Relaxed point defects in LiCuMg2Te2I2 (P-421m)

Each is one defect in a periodic cell, named by the atoms that it adds and removes. Nearby atoms may have rearranged, and its site needn't be the most stable one. Unless it was free, the lattice is the bulk crystal's, which may come from another functional.

Na in place of one Mg atom (Cu8I16Li8Mg15NaTe16, charge +1), loosely relaxed in r2SCAN:
64
Lattice="-12.7862 0 0 0 -12.7862 0 -6.3931 -6.3931 12.6016" pbc="T T T"
Li -6.368 -12.736 0.087
Li -6.421 -6.45 0.101
Li -9.642 -3.222 0.091
Li -3.137 -3.167 0.102
I -11.199 -11.177 1.524
I -1.591 -7.999 1.521
I -4.918 -11.033 1.628
I -7.882 -8.148 1.636
I -11.345 -4.675 1.63
I -4.843 -4.743 1.599
I -1.442 -1.705 1.637
I -7.944 -1.645 1.595
Mg -3.268 -12.847 3.065
Mg -9.529 -6.324 3.063
Cu -12.789 -9.587 3.237
Mg -9.6 -12.776 3.25
Mg -3.188 -6.403 3.253
Cu -6.4 -3.192 3.404
Cu -6.391 -9.588 3.517
Cu -12.791 -3.2 3.519
Te -14.379 -11.173 4.376
Te -11.201 -7.999 4.376
Te -4.841 -14.428 4.623
Te -7.95 -4.749 4.623
Te -11.25 -14.385 4.718
Te -7.992 -11.126 4.719
Te -4.789 -8.056 4.724
Te -14.322 -4.802 4.725
Mg -12.951 -12.712 6.162
Mg -15.903 -9.751 6.179
Mg -9.664 -9.426 6.164
Mg -12.621 -6.471 6.178
Mg -15.941 -15.935 6.263
Mg -6.344 -12.742 6.268
Mg -6.443 -6.437 6.262
Mg -9.632 -3.244 6.268
Te -11.768 -10.607 7.683
Te -13.785 -8.588 7.701
Te -8.042 -14.331 7.834
Te -4.752 -4.84 7.829
Te -14.452 -14.273 7.924
Te -4.684 -11.257 7.934
Te -8.101 -7.925 7.926
Te -11.12 -4.901 7.935
Mg -12.787 -15.979 9.219
Mg -6.394 -9.59 9.219
Mg -6.396 -15.981 9.271
Cu -16.035 -12.845 9.28
Cu -9.529 -6.337 9.277
Cu -9.147 -13.231 9.74
Cu -16.431 -5.943 9.733
Na -12.758 -9.613 10.374
I -14.408 -17.66 10.954
I -7.982 -17.573 10.983
I -17.593 -14.394 10.983
I -11.169 -14.306 10.962
I -8.074 -11.207 10.958
I -17.499 -7.968 10.953
I -14.741 -11.548 11.298
I -10.824 -7.634 11.297
Li -15.964 -15.975 12.578
Li -9.611 -15.994 12.578
Li -6.387 -12.765 12.576
Li -6.399 -6.415 12.575

Na in place of one Mg atom (Cu16I32Li16Mg31NaTe32, charge -1), relaxed in r2SCAN:
128
Lattice="0 12.7862 -12.6016 12.7862 0 -12.6016 -12.7862 0 -12.6016" pbc="T T T"
Cu -0.009 9.596 -34.376
Te 1.536 11.142 -33.139
Mg -3.191 9.6 -31.497
Te 1.638 7.946 -29.869
Te 4.77 11.208 -29.885
Te -1.662 11.251 -29.866
Cu 3.197 12.77 -28.729
Mg -0.007 9.613 -28.462
I 1.649 4.848 -26.8
I -1.649 7.936 -26.808
I 4.732 7.934 -26.8
I -4.781 11.202 -26.791
I 1.652 11.229 -26.813
I 8.047 11.249 -26.803
Li 0.001 -0.001 -25.192
Li -3.2 3.199 -25.192
Li 3.198 3.196 -25.191
Li -6.385 6.394 -25.201
Li -0.003 6.396 -25.191
Li -9.588 9.597 -25.2
Li -3.198 9.583 -25.199
Li 3.185 9.594 -25.207
Li -0.028 12.738 -25.185
I 1.544 1.653 -23.59
I -1.546 4.742 -23.59
I 4.846 4.748 -23.593
I -4.844 8.04 -23.589
I 1.549 8.044 -23.593
I 7.935 8.048 -23.603
I -7.942 11.139 -23.589
I -1.545 11.084 -23.56
I 4.849 11.133 -23.602
I 11.234 11.136 -23.595
Mg -9.589 6.394 -21.98
Mg 9.595 6.389 -21.97
Mg -3.192 0.009 -21.938
Mg 3.194 0.004 -21.931
Mg -3.194 6.39 -21.93
Mg 3.189 6.388 -21.935
Cu -6.384 3.188 -21.771
Cu 0.001 3.199 -21.751
Cu 6.386 3.207 -21.772
Cu -6.393 9.59 -21.775
Cu 0.008 9.583 -21.769
Cu 6.393 9.592 -21.779
Te -1.554 1.648 -20.527
Te 4.84 1.66 -20.535
Te -4.839 4.734 -20.532
Te 1.551 4.751 -20.523
Te 7.945 4.756 -20.544
Te -7.949 8.033 -20.55
Te -1.538 8.036 -20.532
Te 4.846 8.042 -20.542
Te 11.227 8.039 -20.544
Te -4.837 11.145 -20.547
Te 1.558 11.142 -20.543
Te 7.941 11.139 -20.543
Mg -6.383 0.007 -18.894
Mg 0.038 0.038 -18.864
Mg -3.156 3.238 -18.857
Mg 3.158 3.158 -18.86
Mg -6.391 6.388 -18.913
Mg -0.04 6.355 -18.856
Mg 6.385 6.389 -18.894
Mg -9.595 9.591 -18.916
Mg -3.194 9.586 -18.912
Mg 3.192 9.582 -18.895
Te -4.734 1.538 -17.262
Te 1.642 1.551 -17.259
Te 8.034 1.556 -17.265
Te -8.039 4.837 -17.265
Te 11.14 4.842 -17.27
Te 4.733 4.859 -17.264
Te 1.662 7.933 -17.263
Te 8.042 7.943 -17.271
Te -4.778 7.973 -17.281
Te -1.643 11.235 -17.267
Te 4.744 11.24 -17.271
Te -1.64 4.838 -17.247
Cu -3.205 6.406 -16.138
Cu -3.192 0.006 -15.967
Cu -9.592 6.393 -16.039
Cu 3.197 6.395 -15.968
Cu 9.589 6.394 -16.032
Mg -6.371 3.193 -15.858
Mg 6.365 3.198 -15.858
Mg 0.005 9.57 -15.859
Mg 6.394 9.592 -15.855
Mg -6.398 9.591 -15.837
Na 0.006 3.192 -15.468
I -8.048 1.55 -14.205
I 4.748 1.54 -14.212
I 11.134 1.548 -14.201
I 8.045 4.842 -14.209
I -4.758 4.851 -14.208
I -1.653 7.956 -14.208
I 4.784 7.98 -14.19
I 1.649 11.245 -14.207
I -1.863 1.338 -13.999
I 1.864 5.06 -14.001
Li -6.399 -0.001 -12.598
Li 6.384 0.009 -12.609
Li -3.249 3.174 -12.585
Li 3.246 3.224 -12.583
Li -6.394 6.387 -12.606
Li 0.026 6.444 -12.588
Li -3.192 9.591 -12.608
I 1.546 1.65 -11.014
I 7.935 1.645 -10.996
I -4.899 1.653 -10.959
I -1.548 4.746 -11.017
I 4.9 4.74 -10.959
I 1.544 8.094 -10.962
Mg -3.199 -0.001 -9.376
Mg 3.191 0.007 -9.366
Cu -0.002 3.198 -9.208
Te -1.551 1.648 -7.957
Te 1.548 4.747 -7.958
Te 4.841 1.64 -7.942
Mg -6.398 0.003 -6.312
Mg -0.005 -0.001 -6.311
Mg -3.201 3.193 -6.309
Mg 3.198 3.201 -6.311
Mg 0.002 6.396 -6.311
Te 1.645 1.552 -4.668
Cu -3.197 0.002 -3.438
Cu 3.198 0.002 -3.43
Mg -0.001 3.198 -3.25
